Relaxed surfaces of TiVMoB6 (P6mm)

Miller indices refer to the conventional cell with roughly a = 3.0 Å, c = 9.6 Å. A slab's termination, or an adsorbate's site, needn't be the most stable one. Unless it was free, the lattice is the bulk crystal's, which may come from another functional.

A (10-13) slab (36 B, 6 Mo, 6 Ti and 6 V atoms), relaxed in r2SCAN with the first 18 atoms held:
54
Lattice="3.029 0 0 1.5145 12.2722 0 0 0 25.5334" pbc="T T F"
B 3.029 11.848 11.376
B 3.029 3.768 11.461
B 1.515 7.875 11.474
Mo 3.029 1.367 11.733
Ti 1.515 5.524 11.789
V 3.029 9.626 11.798
B 1.515 11.287 12.047
B 1.515 3.208 12.132
B 3.029 7.314 12.145
B 1.515 10.166 13.389
B 1.515 2.086 13.474
B 3.029 6.193 13.487
Mo 3.029 11.957 13.746
Ti 3.029 3.842 13.802
V 1.515 7.944 13.811
B 3.029 1.526 14.145
B 3.029 9.605 14.06
B 1.515 5.632 14.158
B 1.514 2.981 7.413
B 3.029 7.097 7.439
B 1.514 11.3 7.535
B 3.029 2.34 7.734
Ti 1.514 8.872 7.804
V 1.514 0.69 7.902
Mo 3.029 4.707 7.859
B 1.515 6.532 7.893
B 3.029 10.671 7.89
B 3.029 1.305 9.358
B 1.514 5.463 9.422
B 3.029 9.564 9.414
Mo 1.515 3.09 9.756
Ti 3.029 7.215 9.797
V 1.514 11.307 9.814
B 1.515 0.719 10.039
B 3.029 4.885 10.104
B 1.514 9.007 10.11
B 3.029 8.483 15.42
B 3.029 0.379 15.506
B 1.514 4.514 15.497
Ti 1.514 2.147 15.787
V 3.029 6.232 15.782
Mo 1.514 10.283 15.751
B 1.514 7.888 16.09
B 3.029 3.959 16.184
B 3.029 12.082 16.204
Mo 3.029 8.607 17.644
B 3.029 2.878 17.689
V 1.515 4.606 17.677
B 1.514 6.844 17.693
Ti 3.029 0.494 17.791
B 3.029 10.985 17.79
B 1.514 2.301 18.116
B 3.029 6.236 18.065
B 1.514 10.33 18.102

A (11-26) slab (60 B, 10 Mo, 10 Ti and 10 V atoms), relaxed in r2SCAN with the first 36 atoms held:
90
Lattice="5.2464 0 0 0 13.0863 0 0 0 24.6148" pbc="T T F"
Mo 2.623 1.282 10.643
B 1.749 12.163 10.619
B 3.498 12.163 10.619
B 1.749 3.534 10.712
B 3.498 3.534 10.712
Ti 2.623 5.707 10.704
B 1.749 7.911 10.726
B 3.498 7.911 10.726
V 2.623 10.079 10.714
Mo 0 0.23 11.733
B 0.874 11.111 11.709
B 4.372 11.111 11.709
B 0.874 2.482 11.801
B 4.372 2.482 11.801
Ti 0 4.655 11.793
B 0.874 6.859 11.816
B 4.372 6.859 11.816
V 0 9.027 11.803
B 1.749 10.059 12.799
B 3.498 10.059 12.799
Mo 2.623 12.265 12.823
B 1.749 1.431 12.891
B 3.498 1.431 12.891
Ti 2.623 3.603 12.883
B 1.749 5.807 12.905
B 3.498 5.807 12.905
V 2.623 7.976 12.893
B 0.874 9.008 13.889
B 4.372 9.008 13.889
Mo 0 11.213 13.913
B 0.874 0.379 13.981
B 4.372 0.379 13.981
Ti 0 2.552 13.973
B 0.874 4.756 13.995
B 4.372 4.756 13.995
V 0 6.924 13.983
B 0.838 2.288 7.394
B 4.409 2.288 7.394
B 0.826 6.674 7.448
B 4.421 6.674 7.448
Ti 0 8.86 7.54
B 0.831 11.138 7.546
B 4.415 11.138 7.546
V 0 0.116 7.643
Mo 0 4.448 7.611
B 1.773 1.148 8.246
B 3.474 1.148 8.246
B 1.766 5.602 8.375
B 3.481 5.602 8.375
B 1.761 9.997 8.395
B 3.485 9.997 8.395
Mo 2.623 3.347 8.518
Ti 2.623 7.797 8.523
V 2.623 12.161 8.559
B 0.893 0.169 9.549
B 4.353 0.169 9.549
Mo 0 2.376 9.612
B 0.886 4.597 9.612
B 4.36 4.597 9.612
B 0.882 8.979 9.626
B 4.364 8.979 9.626
Ti 0 6.773 9.666
V 0 11.136 9.68
Ti 2.623 1.48 15.001
V 2.623 5.84 15.004
B 1.732 7.93 14.983
B 3.515 7.93 14.983
Mo 2.623 10.154 14.969
B 1.743 3.698 15.066
B 3.504 3.698 15.066
B 1.736 12.371 15.079
B 3.51 12.371 15.079
V 0 4.836 16.092
Mo 0 9.148 16.07
Ti 0 0.456 16.155
B 0.85 6.922 16.243
B 4.396 6.922 16.243
B 0.866 2.711 16.307
B 4.381 2.711 16.307
B 0.853 11.361 16.357
B 4.393 11.361 16.357
V 2.623 3.787 17.016
Mo 2.623 8.04 16.967
Ti 2.623 12.496 17.144
B 1.803 1.613 17.204
B 3.444 1.613 17.204
B 1.788 5.835 17.151
B 3.458 5.835 17.151
B 1.782 10.191 17.176
B 3.465 10.191 17.176

A (10-12) slab (60 B, 10 Mo, 10 Ti and 10 V atoms), relaxed in r2SCAN with the first 36 atoms held:
90
Lattice="3.029 0 0 0 21.5593 0 0 0 26.1734" pbc="T T F"
B 0 0.581 11.11
B 0 11.361 11.11
B 0 7.901 11.185
V 1.515 9.682 11.176
B 0 18.681 11.185
V 1.515 20.462 11.176
B 1.515 3.865 11.939
Ti 0 5.651 11.933
B 1.515 7.476 11.949
B 1.515 14.644 11.939
Ti 0 16.431 11.933
B 1.515 18.255 11.949
B 0 10.51 12.638
B 0 21.289 12.638
Mo 1.515 1.556 12.655
B 0 3.439 12.703
Mo 1.515 12.336 12.655
B 0 14.219 12.703
B 1.515 10.084 13.402
B 1.515 20.864 13.402
B 1.515 6.624 13.476
V 0 8.406 13.468
B 1.515 17.404 13.476
V 0 19.185 13.468
B 0 2.588 14.23
Ti 1.515 4.374 14.225
B 0 6.199 14.24
B 0 13.368 14.23
Ti 1.515 15.154 14.225
B 0 16.979 14.24
Mo 0 0.279 14.946
B 1.515 9.233 14.93
Mo 0 11.059 14.946
B 1.515 20.012 14.93
B 1.515 2.162 14.994
B 1.515 12.942 14.994
B 1.515 17.146 7.385
Ti 0 18.821 7.437
B 1.515 6.04 7.459
B 0 5.875 7.948
B 0 16.659 7.967
B 0 2.262 8.105
B 0 13.098 8.104
Mo 1.515 14.857 8.234
Mo 1.515 3.993 8.269
B 1.515 1.697 8.5
B 1.515 12.532 8.534
B 1.515 19.964 8.84
V 0 0.155 9.018
B 1.515 9.274 8.969
V 0 10.961 9.014
B 0 8.75 9.514
B 0 5.111 9.608
Ti 1.515 6.942 9.586
B 0 15.904 9.633
B 0 19.525 9.623
Ti 1.515 17.701 9.674
B 1.515 1.026 10.321
B 1.515 11.832 10.335
B 1.515 4.689 10.387
Mo 0 13.65 10.399
B 1.515 15.475 10.404
Mo 0 2.832 10.453
V 1.515 7.095 15.717
B 0 8.773 15.704
V 1.515 17.915 15.67
B 0 19.588 15.727
B 0 5.362 15.753
B 0 16.157 15.772
Ti 0 3.103 16.479
B 1.515 4.952 16.527
B 1.515 1.294 16.56
Ti 0 13.843 16.551
B 1.515 15.756 16.556
B 1.515 12.077 16.708
Mo 1.515 9.758 17.099
Mo 1.515 20.574 17.101
B 0 11.53 17.229
B 0 0.834 17.367
B 0 8.056 17.489
B 0 18.905 17.527
V 0 5.879 17.875
V 0 16.765 17.855
B 1.515 7.533 17.966
B 1.515 18.379 17.975
B 1.515 4.181 18.17
B 1.515 14.997 18.195
B 0 14.786 18.648
Ti 1.515 2.003 18.732
B 0 3.689 18.736
